Relaxed surfaces of AgNaSbCs (P-3m1)

Miller indices refer to the conventional cell with roughly a = 5.0 Å, c = 12.3 Å. A slab's termination, or an adsorbate's site, needn't be the most stable one. Unless it was free, the lattice is the bulk crystal's, which may come from another functional.

A (0001) slab (2 Ag, 2 Cs, 2 Na and 2 Sb atoms), relaxed in r2SCAN+rVV10:
8
Lattice="4.9899 0 0 -2.495 4.3214 0 0 0 25.6008" pbc="T T F"
Cs 0 2.881 8.061
Sb 2.495 1.44 10.441
Ag 0 0 10.63
Na 0 2.881 11.946
Na 2.495 1.44 13.655
Ag 0 0 14.97
Sb 0 2.881 15.16
Cs 2.495 1.44 17.54

A (11-22) slab (18 Ag, 18 Cs, 18 Na and 18 Sb atoms), relaxed in r2SCAN+rVV10:
72
Lattice="8.6428 0 0 0 12.9264 0 0 0 38.352" pbc="T T F"
Cs 2.707 7.224 7.835
Sb 5.604 9.08 9.028
Cs 6.405 12.898 9.149
Ag 8.231 8.997 9.607
Na 2.436 10.7 9.618
Cs 7.137 5.71 10.342
Sb 2.997 0.567 11.024
Sb 1.492 8.001 11.315
Ag 4.359 7.999 11.343
Ag 0.386 0.148 11.512
Na 4.909 10.85 11.468
Na 7.38 9.313 12.31
Cs 2.958 4.622 12.357
Na 1.584 10.862 12.839
Sb 7.082 12.366 13.299
Ag 4.162 12.583 13.466
Sb 5.72 7.008 13.62
Ag 8.629 6.949 13.666
Na 2.847 8.203 14.241
Cs 1.341 1.607 14.359
Cs 6.881 3.756 14.73
Na 5.648 9.931 15
Ag 8.581 11.143 15.469
Sb 2.833 11.309 15.639
Sb 1.425 5.772 15.808
Ag 4.278 6.053 15.949
Na 7.176 7.275 16.454
Cs 5.77 0.426 16.553
Na 1.385 8.824 17.22
Cs 2.917 2.857 17.47
Ag 4.279 10.085 17.8
Sb 7.181 10.191 17.809
Sb 5.781 4.979 18.183
Ag 0.002 5.121 18.216
Cs 1.333 12.308 18.741
Na 2.88 6.386 18.794
Cs 7.309 1.988 19.611
Na 5.763 7.91 19.558
Ag 8.641 9.174 20.136
Sb 2.862 9.316 20.169
Sb 1.462 4.105 20.543
Ag 4.364 4.21 20.552
Cs 5.725 11.439 20.882
Na 7.258 5.472 21.132
Cs 2.873 0.943 21.799
Na 1.467 7.021 21.898
Ag 4.364 8.242 22.403
Sb 7.218 8.524 22.544
Sb 5.809 2.987 22.713
Ag 0.061 3.152 22.883
Na 2.995 4.365 23.352
Cs 1.762 10.539 23.622
Cs 7.302 12.688 23.993
Na 5.796 6.092 24.111
Ag 0.014 7.346 24.686
Sb 2.923 7.288 24.732
Ag 4.481 1.713 24.886
Sb 1.561 1.93 25.053
Na 7.059 3.433 25.514
Na 1.263 4.983 26.042
Cs 5.684 9.674 25.995
Ag 8.257 1.221 26.84
Na 3.734 3.445 26.884
Ag 4.284 6.296 27.009
Sb 7.151 6.295 27.037
Sb 5.645 0.802 27.328
Cs 1.505 8.586 28.01
Na 6.207 3.595 28.734
Ag 0.412 5.298 28.745
Cs 2.237 1.397 29.203
Sb 3.039 5.215 29.324
Cs 5.936 7.072 30.517

A (11-23) slab (12 Ag, 12 Cs, 12 Na and 12 Sb atoms), relaxed in r2SCAN+rVV10 with the first 20 atoms held:
48
Lattice="8.6428 0 0 4.3214 14.0789 0 0 0 31.8479" pbc="T T F"
Sb 5.762 5.447 13.612
Ag 8.643 5.624 13.723
Ag 4.321 10.596 13.898
Sb 7.202 10.773 14.009
Na 2.881 6.733 14.419
Cs 7.202 2.216 14.529
Cs 10.083 12.678 15.205
Na 5.762 8.161 15.315
Sb 1.44 4.121 15.726
Ag 4.321 4.298 15.837
Ag 8.643 9.269 16.011
Sb 11.524 9.446 16.122
Na 7.202 5.407 16.533
Cs 2.881 0.889 16.643
Cs 5.762 11.352 17.318
Na 10.083 6.834 17.429
Sb 5.762 2.795 17.839
Ag 8.643 2.972 17.95
Ag 4.321 7.943 18.124
Sb 7.202 8.12 18.236
Cs 2.602 6.734 7.849
Sb 5.635 8.056 9.32
Ag 8.253 8.002 9.916
Cs 7.117 4.642 10.204
Na 11.512 9.511 10.379
Na 5.824 10.592 11.018
Sb 10.114 6.754 11.471
Ag 4.353 6.918 11.545
Sb 11.653 12.197 11.897
Ag 9.025 11.613 12.124
Cs 2.978 3.563 12.282
Na 7.099 7.995 12.474
Cs 6.009 13.957 12.63
Na 10.16 9.307 13.314
Na 2.804 4.26 18.533
Cs 11.276 13.689 19.218
Na 5.865 5.573 19.374
Cs 9.986 10.004 19.566
Ag 3.939 1.954 19.724
Sb 1.311 1.37 19.951
Ag 8.612 6.649 20.303
Sb 2.85 6.814 20.377
Na 7.14 2.975 20.83
Na 1.453 4.057 21.469
Cs 5.847 8.925 21.643
Ag 4.711 5.565 21.931
Sb 7.33 5.511 22.528
Cs 10.362 6.834 23.999

A (11-23) slab (18 Ag, 18 Cs, 18 Na and 18 Sb atoms), relaxed in r2SCAN+rVV10 with the first 16 atoms held:
72
Lattice="8.6428 0 0 4.3214 14.0789 0 0 0 38.1874" pbc="T T F"
Cs 5.762 11.352 17.318
Na 10.083 6.834 17.429
Sb 5.762 2.795 17.839
Ag 8.643 2.972 17.95
Ag 4.321 7.943 18.124
Sb 7.202 8.12 18.236
Na 2.881 4.08 18.646
Cs 11.524 13.642 18.756
Cs 10.083 10.025 19.432
Na 5.762 5.508 19.542
Sb 1.44 1.468 19.952
Ag 4.321 1.645 20.063
Ag 8.643 6.617 20.238
Sb 2.881 6.793 20.349
Na 7.202 2.754 20.759
Cs 7.202 12.315 20.869
Cs 2.593 6.955 7.873
Sb 5.63 8.214 9.385
Ag 8.251 8.164 9.986
Cs 7.116 4.8 10.194
Na 11.517 9.668 10.484
Na 5.832 10.709 11.113
Sb 10.118 6.865 11.495
Ag 4.365 7.02 11.599
Sb 11.641 12.394 12.004
Cs 3.008 3.661 12.194
Ag 9.038 11.743 12.258
Na 7.104 8.059 12.546
Cs 6.076 14.073 12.649
Na 10.159 9.373 13.381
Sb 5.762 5.507 13.658
Ag 8.648 5.621 13.694
Ag 4.277 10.769 13.964
Sb 7.171 10.858 14.065
Cs 7.146 2.163 14.304
Na 2.911 6.69 14.445
Na 5.716 8.182 15.373
Cs 10.119 12.757 15.379
Sb 1.443 4.08 15.648
Ag 4.322 4.262 15.819
Ag 8.648 9.299 16.063
Sb 11.531 9.457 16.156
Na 7.208 5.375 16.505
Cs 2.836 0.876 16.6
Cs 5.806 8.712 21.587
Na 1.435 4.213 21.682
Sb 5.754 0.131 22.032
Ag 8.638 0.29 22.124
Ag 4.321 5.326 22.368
Sb 7.2 5.508 22.539
Na 2.926 1.406 22.815
Cs 11.488 10.91 22.808
Na 5.731 2.898 23.743
Cs 10.14 7.425 23.883
Sb 5.793 12.809 24.122
Ag 8.687 12.898 24.224
Ag 8.638 3.968 24.494
Sb 2.881 4.081 24.529
Na 7.127 0.215 24.807
Cs 6.888 9.594 25.538
Na 1.539 1.529 25.641
Ag 3.926 11.924 25.93
Cs 5.634 5.927 25.994
Sb 9.966 11.273 26.183
Ag 4.277 2.568 26.588
Sb 7.168 2.723 26.692
Na 7.132 12.958 27.075
Na 10.09 13.999 27.704
Cs 1.527 4.788 27.994
Ag 9.034 1.424 28.201
Sb 3.013 1.374 28.802
Cs 6.05 2.633 30.314

A (11-20) slab (12 Ag, 12 Cs, 12 Na and 12 Sb atoms), relaxed in r2SCAN+rVV10:
48
Lattice="8.6428 0 0 0 11.9244 0 0 0 28.8548" pbc="T T F"
Cs 6.122 4.417 7.45
Cs 2.52 7.507 7.45
Sb 3.051 2.472 8.122
Sb 5.592 9.452 8.122
Na 5.805 0.643 8.254
Na 2.838 11.282 8.254
Ag 0.428 2.169 8.679
Ag 8.215 9.755 8.679
Ag 4.307 2.281 10.641
Sb 7.18 2.445 10.641
Cs 1.582 4.78 10.628
Cs 7.061 7.145 10.628
Sb 1.462 9.479 10.641
Ag 4.335 9.644 10.641
Na 1.551 0.777 10.884
Na 7.092 11.148 10.884
Ag 0.006 2.251 13.141
Ag 8.637 9.673 13.141
Na 5.724 0.897 13.221
Sb 2.894 2.391 13.208
Cs 5.752 4.644 13.174
Cs 2.891 7.281 13.174
Sb 5.749 9.534 13.208
Na 2.918 11.028 13.221
Na 1.403 0.897 15.634
Sb 7.215 2.391 15.646
Sb 1.428 9.534 15.646
Na 7.24 11.028 15.634
Ag 4.327 2.251 15.714
Cs 1.431 4.644 15.681
Cs 7.212 7.281 15.681
Ag 4.316 9.673 15.714
Na 5.872 0.777 17.97
Na 2.771 11.148 17.97
Ag 8.629 2.281 18.214
Sb 2.859 2.445 18.214
Cs 5.903 4.78 18.227
Cs 2.74 7.145 18.227
Sb 5.784 9.479 18.214
Ag 0.014 9.644 18.214
Ag 4.749 2.169 20.175
Ag 3.893 9.755 20.175
Na 1.484 0.643 20.601
Na 7.159 11.282 20.601
Sb 7.373 2.472 20.733
Sb 1.27 9.452 20.733
Cs 1.801 4.417 21.405
Cs 6.842 7.507 21.405

A (11-21) slab (12 Ag, 12 Cs, 12 Na and 12 Sb atoms), relaxed in r2SCAN+rVV10:
48
Lattice="8.6428 0 0 4.3214 12.1827 0 0 0 30.4788" pbc="T T F"
Cs 11.122 8.34 7.258
Sb 5.595 9.59 8.589
Ag 8.212 9.685 9.198
Na 1.567 0.333 9.349
Na 11.6 11.304 9.403
Cs 1.931 4.004 9.457
Sb 7.405 2.194 9.691
Cs 7.004 6.464 10.14
Ag 4.815 1.613 10.16
Sb 10.091 8.837 10.971
Ag 4.311 8.954 11.021
Na 6.943 10.379 11.605
Ag 8.583 1.242 12.064
Sb 2.87 1.385 12.099
Na 10.001 11.855 12.101
Cs 5.826 3.664 12.719
Cs 2.76 6.062 12.882
Ag 8.61 8.441 13.431
Sb 5.748 8.194 13.46
Na 11.588 9.743 13.831
Na 5.729 11.526 14.316
Ag 4.31 0.75 14.58
Sb 7.212 0.771 14.606
Cs 1.38 3.031 14.911
Cs 7.263 5.575 15.568
Sb 10.074 7.835 15.873
Ag 4.332 7.856 15.899
Na 7.236 9.263 16.163
Na 10.019 11.046 16.648
Ag 8.676 0.165 17.048
Sb 2.895 0.412 17.019
Cs 5.883 2.544 17.596
Cs 2.817 4.942 17.76
Sb 5.773 7.221 18.38
Ag 8.703 7.363 18.415
Na 11.606 8.934 18.378
Na 6.021 10.41 18.874
Ag 8.653 11.835 19.457
Sb 11.516 11.952 19.508
Cs 1.639 2.142 20.338
Ag 3.828 6.993 20.319
Sb 9.88 6.412 20.788
Cs 6.711 4.602 21.022
Na 7.076 8.273 21.13
Na 10.007 9.485 21.075
Ag 4.753 11.103 21.28
Sb 7.369 11.199 21.89
Cs 6.163 0.266 23.221

A (11-21) slab (18 Ag, 18 Cs, 18 Na and 18 Sb atoms), relaxed in r2SCAN+rVV10:
72
Lattice="8.6428 0 0 4.3214 12.1827 0 0 0 37.805" pbc="T T F"
Cs 11.141 8.29 7.271
Sb 5.603 9.585 8.59
Ag 8.223 9.658 9.195
Na 1.573 0.329 9.346
Na 11.607 11.283 9.371
Cs 1.889 4.019 9.491
Sb 7.38 2.178 9.672
Cs 6.981 6.454 10.147
Ag 4.784 1.638 10.157
Sb 10.088 8.805 10.983
Ag 4.312 8.944 11.026
Na 6.961 10.355 11.596
Ag 8.585 1.251 12.043
Na 10.018 11.851 12.029
Sb 2.853 1.392 12.11
Cs 5.835 3.653 12.72
Cs 2.753 6.044 12.93
Sb 5.73 8.189 13.472
Ag 8.592 8.433 13.468
Na 11.557 9.71 13.81
Na 5.701 11.472 14.24
Ag 4.299 0.638 14.53
Sb 7.204 0.735 14.548
Cs 1.399 3.001 15.008
Cs 7.223 5.612 15.589
Sb 10.081 7.8 15.923
Ag 4.318 7.947 15.966
Na 7.181 9.284 16.218
Na 10.068 10.93 16.624
Ag 8.628 0.043 16.939
Sb 2.863 0.241 16.968
Cs 5.747 2.446 17.438
Cs 2.896 5.117 17.948
Sb 5.763 7.345 18.405
Ag 8.646 7.548 18.436
Na 11.528 8.808 18.69
Na 5.758 10.448 19.115
Ag 8.639 11.708 19.369
Sb 11.523 11.911 19.4
Cs 1.425 1.956 19.857
Cs 7.217 4.627 20.367
Sb 10.101 6.832 20.837
Ag 4.336 7.03 20.866
Na 7.217 8.326 21.181
Na 10.105 9.972 21.587
Ag 4.325 11.308 21.839
Sb 7.205 11.455 21.882
Cs 5.742 1.461 22.216
Cs 2.922 4.072 22.797
Sb 5.76 6.338 23.257
Ag 8.665 6.435 23.275
Na 2.941 7.784 23.565
Na 5.728 9.546 23.995
Ag 8.694 10.823 24.337
Sb 11.556 11.066 24.333
Cs 1.569 1.029 24.875
Cs 7.129 3.42 25.085
Sb 10.111 5.681 25.695
Ag 4.379 5.822 25.762
Na 7.267 7.404 25.776
Na 10.324 8.901 26.209
Ag 4.33 10.312 26.779
Sb 7.198 10.451 26.822
Ag 8.18 5.435 27.648
Cs 5.983 0.619 27.658
Sb 5.584 4.895 28.133
Cs 2.432 3.054 28.314
Na 5.678 7.973 28.434
Na 2.749 6.744 28.459
Ag 9.062 9.598 28.61
Sb 11.682 9.67 29.215
Cs 6.145 10.966 30.534

A (22-43) slab (22 Ag, 22 Cs, 22 Na and 22 Sb atoms), relaxed in r2SCAN+rVV10 with the first 34 atoms held:
88
Lattice="8.6428 0 0 4.3214 24.9959 0 0 0 31.0435" pbc="T T F"
Cs 2.881 5.484 12.951
Cs 10.083 15.029 13.332
Na 5.762 23.559 13.394
Sb 5.762 7.631 13.625
Ag 8.643 7.83 13.687
Sb 7.202 0.011 13.848
Ag 8.643 24.808 13.786
Na 2.881 9.079 14.079
Cs 7.202 17.609 14.141
Cs 1.44 2.158 14.522
Na 5.762 10.687 14.584
Sb 10.083 19.755 14.815
Ag 4.321 19.954 14.877
Ag 8.643 11.936 14.976
Sb 2.881 12.135 15.038
Cs 7.202 4.737 15.331
Na 7.202 21.203 15.269
Cs 5.762 14.282 15.712
Na 10.083 22.812 15.774
Sb 1.44 6.884 16.005
Ag 4.321 7.083 16.068
Ag 4.321 24.06 16.166
Sb 7.202 24.26 16.229
Na 7.202 8.332 16.46
Cs 11.524 16.862 16.522
Cs 5.762 1.41 16.902
Na 10.083 9.94 16.964
Sb 5.762 19.008 17.195
Ag 8.643 19.207 17.258
Ag 4.321 11.189 17.356
Sb 7.202 11.388 17.419
Na 11.524 20.456 17.65
Cs 2.881 3.99 17.712
Cs 10.083 13.535 18.093
Cs 2.733 7.407 7.786
Cs 6.924 19.951 8.67
Sb 5.689 9.232 8.841
Ag 8.327 9.426 9.434
Na 2.903 10.842 9.457
Na 5.812 12.089 9.832
Sb 9.983 21.339 9.991
Cs 7.262 6.25 10.345
Sb 3.014 13.837 10.253
Cs 6.114 15.763 10.363
Ag 9.027 13.261 10.617
Ag 3.963 21.399 10.608
Na 7.301 22.93 10.745
Na 10.205 24.204 10.968
Sb 1.512 8.442 11.231
Ag 4.377 8.589 11.259
Sb 3.006 0.92 11.444
Cs 11.365 18.174 11.412
Ag 0.344 0.497 11.764
Cs 5.981 2.84 11.767
Na 7.099 9.869 11.906
Na 10.182 11.348 12.35
Sb 5.811 20.447 12.376
Ag 8.683 20.634 12.411
Ag 4.29 12.813 12.574
Sb 7.159 12.955 12.639
Na 11.375 21.929 13.057
Na 5.91 22.086 17.987
Sb 5.806 6.064 18.405
Ag 8.674 6.206 18.469
Ag 8.603 23.381 18.633
Na 2.782 7.671 18.693
Sb 11.475 23.568 18.667
Na 5.865 9.15 19.138
Cs 6.983 16.179 19.276
Ag 3.977 18.522 19.28
Cs 1.6 0.845 19.631
Sb 9.958 18.099 19.6
Ag 8.587 10.43 19.785
Sb 2.809 10.578 19.812
Na 7.08 19.811 20.076
Na 9.985 21.085 20.299
Ag 3.938 5.758 20.427
Ag 4.68 22.616 20.436
Cs 6.85 3.257 20.68
Cs 5.702 12.769 20.699
Sb 1.308 5.182 20.79
Sb 7.302 22.676 21.052
Na 7.152 6.93 21.212
Na 1.418 8.177 21.587
Ag 4.637 9.593 21.609
Sb 7.275 9.787 22.202
Cs 10.362 24.063 22.373
Cs 10.231 11.612 23.257

A (31-40) slab (22 Ag, 22 Cs, 22 Na and 22 Sb atoms), relaxed in r2SCAN+rVV10:
88
Lattice="11.9244 0 0 0 17.9914 0 0 0 30.7625" pbc="T T F"
Cs 7.37 15.23 8.386
Ag 2.218 17.638 8.839
Sb 2.553 14.974 9.038
Na 11.327 15.306 9.108
Cs 4.384 11.808 9.201
Cs 7.452 2.172 9.533
Sb 9.514 12.592 9.705
Ag 2.084 4.635 9.926
Na 0.687 12.485 9.89
Sb 2.525 1.99 10.191
Na 11.307 1.977 10.263
Cs 7.669 7.175 10.501
Sb 9.483 17.327 10.895
Ag 9.853 10.24 10.971
Cs 4.843 17.218 10.993
Ag 1.996 9.584 11.148
Sb 2.457 6.934 11.294
Na 0.837 17.197 11.281
Na 11.301 6.865 11.512
Ag 9.618 14.591 11.738
Ag 2.361 14.558 11.794
Sb 9.472 4.157 12.014
Cs 4.795 4.206 12.111
Na 0.773 4.016 12.392
Cs 7.167 11.909 12.473
Sb 2.433 11.821 12.63
Na 11.143 12.033 12.744
Ag 9.633 1.405 12.89
Ag 2.332 1.372 12.991
Cs 4.751 8.917 13.316
Sb 9.467 8.938 13.346
Na 0.737 9.06 13.645
Cs 7.28 16.648 13.791
Na 10.988 16.637 13.82
Sb 2.455 16.618 13.873
Ag 9.601 6.143 14.061
Ag 2.235 6.23 14.12
Cs 4.689 13.865 14.616
Sb 9.502 13.877 14.609
Na 0.947 13.982 14.6
Cs 7.257 3.419 14.892
Na 10.988 3.437 14.994
Sb 2.398 3.459 14.985
Ag 9.63 11.082 15.318
Ag 2.295 11.061 15.444
Na 0.936 0.715 15.768
Sb 9.527 0.692 15.777
Cs 4.668 0.733 15.87
Cs 7.235 8.278 16.147
Na 10.977 8.161 16.163
Sb 2.423 8.266 16.154
Ag 9.69 15.913 16.643
Ag 2.323 16.001 16.701
Na 0.936 5.507 16.943
Sb 9.469 5.525 16.89
Cs 4.645 5.495 16.972
Na 11.187 13.083 17.117
Sb 2.457 13.205 17.417
Cs 7.173 13.226 17.446
Ag 9.592 2.779 17.772
Ag 2.291 2.747 17.872
Na 0.782 10.111 18.019
Sb 9.492 10.323 18.132
Cs 4.758 10.234 18.289
Na 11.152 0.136 18.37
Cs 7.129 17.937 18.652
Sb 2.453 17.986 18.749
Ag 2.306 7.552 19.024
Ag 9.563 7.585 18.968
Na 0.624 15.279 19.25
Na 11.087 4.946 19.481
Sb 9.467 15.21 19.469
Ag 9.929 12.559 19.615
Cs 7.081 4.925 19.769
Ag 2.072 11.904 19.791
Sb 2.441 4.817 19.867
Cs 4.256 14.968 20.262
Na 0.617 2.175 20.499
Sb 9.4 2.162 20.572
Ag 9.841 17.508 20.837
Na 11.237 9.659 20.872
Sb 2.41 9.551 21.057
Cs 4.472 1.98 21.23
Cs 7.541 10.336 21.561
Na 0.597 6.838 21.654
Sb 9.371 7.169 21.725
Ag 9.706 4.505 21.923
Cs 4.555 6.913 22.376

A (21-30) slab (16 Ag, 16 Cs, 16 Na and 16 Sb atoms), relaxed in r2SCAN+rVV10:
64
Lattice="13.2021 0 0 0 11.9244 0 0 0 29.4467" pbc="T T F"
Cs 2.785 7.344 8.125
Cs 6.243 4.364 8.621
Sb 3.057 2.546 8.741
Ag 0.387 2.186 8.762
Na 2.771 11.309 8.801
Sb 5.53 9.509 9.194
Na 5.635 0.681 9.394
Cs 11.007 7.638 9.536
Sb 11.347 2.48 10.282
Ag 7.985 9.837 10.254
Ag 8.689 2.03 10.374
Na 11.401 11.312 10.484
Sb 0.904 9.471 10.768
Cs 0.936 4.838 10.862
Na 1.107 0.814 11.141
Ag 3.753 2.375 11.441
Ag 3.713 9.623 11.384
Cs 6.454 7.161 11.897
Sb 6.565 2.437 12.032
Na 6.375 11.138 12.184
Cs 9.52 4.762 12.484
Sb 9.483 9.472 12.516
Na 9.417 0.747 12.81
Ag 12.249 2.272 13.038
Ag 12.32 9.612 12.989
Cs 1.879 7.26 13.582
Sb 1.873 2.437 13.676
Na 1.878 10.982 13.654
Na 4.585 0.946 14.183
Cs 4.689 4.675 14.197
Sb 4.682 9.502 14.191
Ag 7.525 9.627 14.674
Ag 7.563 2.297 14.773
Cs 10.399 7.249 15.249
Sb 10.406 2.422 15.255
Na 10.503 10.979 15.263
Na 0.008 0.943 15.792
Sb 0.013 9.487 15.771
Cs 0.007 4.665 15.865
Ag 2.839 9.653 16.409
Ag 2.768 2.312 16.458
Na 5.671 11.178 16.637
Sb 5.605 2.452 16.931
Cs 5.568 7.162 16.962
Na 8.713 0.786 17.263
Sb 8.523 9.487 17.415
Cs 8.634 4.763 17.55
Ag 11.335 9.55 18.005
Ag 11.375 2.302 18.062
Na 0.779 11.111 18.306
Cs 0.95 7.086 18.584
Sb 0.982 2.454 18.678
Na 3.687 0.612 18.962
Ag 6.399 9.895 19.073
Ag 7.103 2.087 19.193
Sb 3.741 9.444 19.165
Cs 4.081 4.287 19.91
Na 9.453 11.244 20.052
Sb 9.558 2.416 20.253
Na 12.317 0.616 20.645
Sb 12.031 9.378 20.706
Ag 1.499 9.738 20.685
Cs 8.845 7.561 20.826
Cs 12.303 4.581 21.322

A (21-31) slab (16 Ag, 16 Cs, 16 Na and 16 Sb atoms), relaxed in r2SCAN+rVV10:
64
Lattice="13.2021 0 0 4.715 12.0358 0 0 0 29.4983" pbc="T T F"
Cs 15.931 8.436 7.224
Sb 5.557 9.691 8.97
Cs 11.106 6.994 9.205
Ag 8.933 2.024 9.277
Sb 11.568 2.616 9.265
Na 16.043 11.537 9.251
Cs 14.817 4.188 9.489
Na 1.01 0.604 9.559
Ag 8.033 9.659 10.06
Na 11.243 10.859 10.295
Sb 14.096 9.16 10.447
Ag 3.976 1.459 10.76
Sb 6.631 1.944 10.771
Cs 6.397 6.61 10.794
Ag 3.707 9.171 11.077
Na 9.258 0.178 11.49
Cs 9.355 4.236 11.786
Ag 12.18 1.742 11.851
Na 6.323 10.544 12.096
Sb 9.483 8.79 12.203
Sb 1.858 1.684 12.469
Ag 12.306 8.955 12.676
Cs 14.948 6.441 12.784
Na 9.441 11.947 13.034
Cs 4.73 3.919 13.236
Ag 7.477 1.476 13.547
Na 15.133 10.127 13.54
Sb 4.698 8.483 13.762
Sb 10.344 1.429 14.1
Ag 7.508 8.599 14.286
Na 17.798 11.956 14.347
Cs 10.409 6.229 14.683
Cs 13.166 3.59 14.816
Ag 2.865 1.221 15.212
Na 10.493 9.9 15.151
Sb 13.232 8.391 15.398
Sb 5.675 1.336 15.737
Ag 16.098 8.343 15.951
Na 13.157 11.728 15.958
Cs 5.643 5.9 16.263
Na 5.647 9.908 16.465
Cs 8.627 3.379 16.715
Ag 11.269 0.864 16.822
Sb 8.515 8.136 17.03
Sb 0.89 1.029 17.295
Na 8.765 11.311 17.403
Ag 11.395 8.077 17.647
Cs 14.22 5.583 17.713
Na 14.317 9.641 18.008
Ag 6.666 0.648 18.421
Cs 3.976 3.209 18.704
Sb 3.742 7.875 18.728
Ag 6.397 8.36 18.738
Sb 9.479 0.66 19.052
Na 17.047 10.996 19.204
Ag 2.34 0.16 19.438
Na 9.363 9.215 19.939
Cs 8.758 5.631 20.009
Sb 12.007 7.203 20.234
Ag 14.642 7.795 20.221
Na 12.247 10.318 20.247
Cs 12.47 2.825 20.293
Sb 4.816 0.129 20.528
Cs 7.644 1.384 22.275

A (21-31) slab (24 Ag, 24 Cs, 24 Na and 24 Sb atoms), relaxed in r2SCAN+rVV10:
96
Lattice="13.2021 0 0 4.715 12.0358 0 0 0 35.9712" pbc="T T F"
Cs 15.931 8.332 7.265
Sb 5.541 9.65 8.991
Ag 8.913 2.03 9.249
Sb 11.554 2.565 9.243
Cs 11.076 6.982 9.194
Na 16.068 11.484 9.216
Na 1.04 0.588 9.513
Cs 14.735 4.248 9.534
Ag 8.026 9.605 10.046
Na 11.265 10.827 10.279
Sb 14.087 9.113 10.476
Ag 3.963 1.566 10.734
Sb 6.633 1.927 10.768
Cs 6.371 6.588 10.863
Ag 3.699 9.151 11.117
Na 9.308 0.167 11.417
Ag 12.196 1.71 11.833
Cs 9.389 4.214 11.789
Na 6.316 10.53 12.081
Sb 9.462 8.762 12.198
Sb 1.839 1.7 12.433
Ag 12.279 8.962 12.709
Cs 14.954 6.448 12.874
Na 9.431 11.894 12.898
Cs 4.755 3.875 13.31
Ag 7.485 1.346 13.493
Na 15.112 10.122 13.521
Sb 4.685 8.513 13.827
Sb 10.357 1.382 14.057
Ag 7.507 8.67 14.348
Na 17.824 11.849 14.364
Cs 10.393 6.288 14.698
Cs 13.169 3.579 14.868
Ag 2.814 1.064 15.084
Na 10.388 9.962 15.174
Sb 13.209 8.428 15.461
Sb 5.635 1.14 15.657
Na 13.198 11.601 15.938
Ag 16.037 8.488 16.023
Cs 5.676 6.041 16.324
Cs 8.467 3.305 16.499
Ag 11.296 0.801 16.708
Na 5.645 9.772 16.721
Sb 8.488 8.235 17.08
Sb 0.928 0.917 17.234
Na 8.457 11.386 17.597
Ag 11.327 8.36 17.663
Cs 14.175 5.847 17.874
Cs 3.742 3.086 18.097
Ag 6.59 0.573 18.308
Na 14.175 9.582 18.374
Sb 3.787 8.016 18.737
Sb 9.429 0.697 18.892
Ag 6.621 8.132 19.263
Na 16.987 11.196 19.25
Cs 9.45 5.627 19.472
Cs 12.241 2.892 19.647
Ag 1.88 0.445 19.948
Na 9.434 9.367 20.033
Sb 12.282 7.793 20.314
Sb 4.708 0.504 20.51
Na 12.244 11.007 20.797
Ag 15.103 7.868 20.888
Cs 4.748 5.354 21.103
Cs 7.524 2.645 21.273
Ag 10.41 0.262 21.623
Na 4.808 9.12 21.607
Sb 7.56 7.55 21.915
Sb 13.232 0.42 22.144
Ag 10.432 7.587 22.479
Na 7.52 10.846 22.451
Cs 13.162 5.057 22.662
Cs 2.963 2.485 23.097
Na 13.201 9.075 23.073
Ag 10.353 12.007 23.262
Sb 2.876 7.233 23.538
Sb 8.455 0.17 23.773
Na 16.316 10.438 23.891
Ag 5.721 7.223 24.138
Cs 8.528 4.719 24.182
Na 8.609 8.765 24.554
Ag 5.731 11.817 24.854
Cs 11.546 2.345 25.108
Sb 11.284 7.006 25.203
Ag 13.954 7.367 25.237
Sb 8.545 11.855 25.495
Na 11.367 10.142 25.693
Ag 14.606 11.364 25.925
Cs 3.182 4.685 26.437
Na 3.675 8.344 26.458
Sb 6.363 6.367 26.728
Ag 9.004 6.903 26.722
Cs 6.842 1.951 26.777
Na 6.564 9.484 26.755
Sb 17.091 11.319 26.98
Cs 1.986 0.601 28.706

A (12-31) slab (16 Ag, 16 Cs, 16 Na and 16 Sb atoms), relaxed in r2SCAN+rVV10:
64
Lattice="13.2021 0 0 -4.715 12.0358 0 0 0 29.9098" pbc="T T F"
Cs 6.184 3.715 8.057
Sb 3.045 2.114 8.694
Ag 0.36 2.097 8.818
Cs -1.997 7.254 9.106
Na -2.001 11.146 9.174
Na 5.537 0.481 9.754
Sb 0.787 9.444 9.915
Cs 1.385 5.185 10.082
Sb 11.408 2.967 10.191
Ag 8.793 2.372 10.332
Cs 6.223 8.257 10.317
Ag 3.197 10.08 10.91
Na 6.838 11.936 10.97
Na 1.293 1.14 11.321
Ag 3.817 2.68 11.331
Sb -3.836 9.892 11.448
Sb 6.591 2.788 11.876
Ag -0.982 10.117 12.033
Cs 9.315 5.361 12.127
Na 1.729 11.742 12.669
Na 9.445 1.372 12.926
Ag -0.889 3.023 12.897
Cs 1.809 7.79 13.064
Sb 4.761 10.215 13.169
Sb 1.926 3.273 13.512
Cs 4.899 5.518 13.603
Ag 7.584 10.291 13.642
Na -2.869 11.798 14.112
Na 4.56 1.756 14.265
Cs -2.76 8.139 14.453
Ag 7.547 3.095 14.608
Sb -0.049 10.48 14.82
Sb 10.422 3.329 15.09
Ag 2.826 10.714 15.302
Cs -0.069 5.67 15.456
Na 10.528 0.017 15.645
Na 0.04 2.011 15.798
Ag 2.789 3.518 16.268
Cs 5.474 8.291 16.306
Sb 8.447 10.536 16.398
Sb 5.612 3.594 16.741
Cs 8.564 6.019 16.846
Na 5.643 0.401 16.984
Ag -1.94 10.786 17.013
Na 8.644 2.067 17.241
Cs 1.058 8.448 17.783
Ag 11.356 3.692 17.876
Sb 3.782 11.021 18.034
Sb 1.007 3.917 18.462
Na 0.593 0.634 18.589
Ag 6.556 11.129 18.579
Na 3.535 1.873 18.94
Ag 7.176 3.729 19
Cs 4.15 5.552 19.593
Ag 1.58 11.437 19.578
Sb -1.035 10.842 19.719
Cs 8.988 8.624 19.828
Sb 9.586 4.365 19.995
Na 9.551 1.292 20.156
Na -0.828 2.663 20.736
Cs -0.832 6.555 20.804
Ag -3.189 11.712 21.092
Sb 7.328 11.695 21.216
Cs 4.189 10.094 21.853
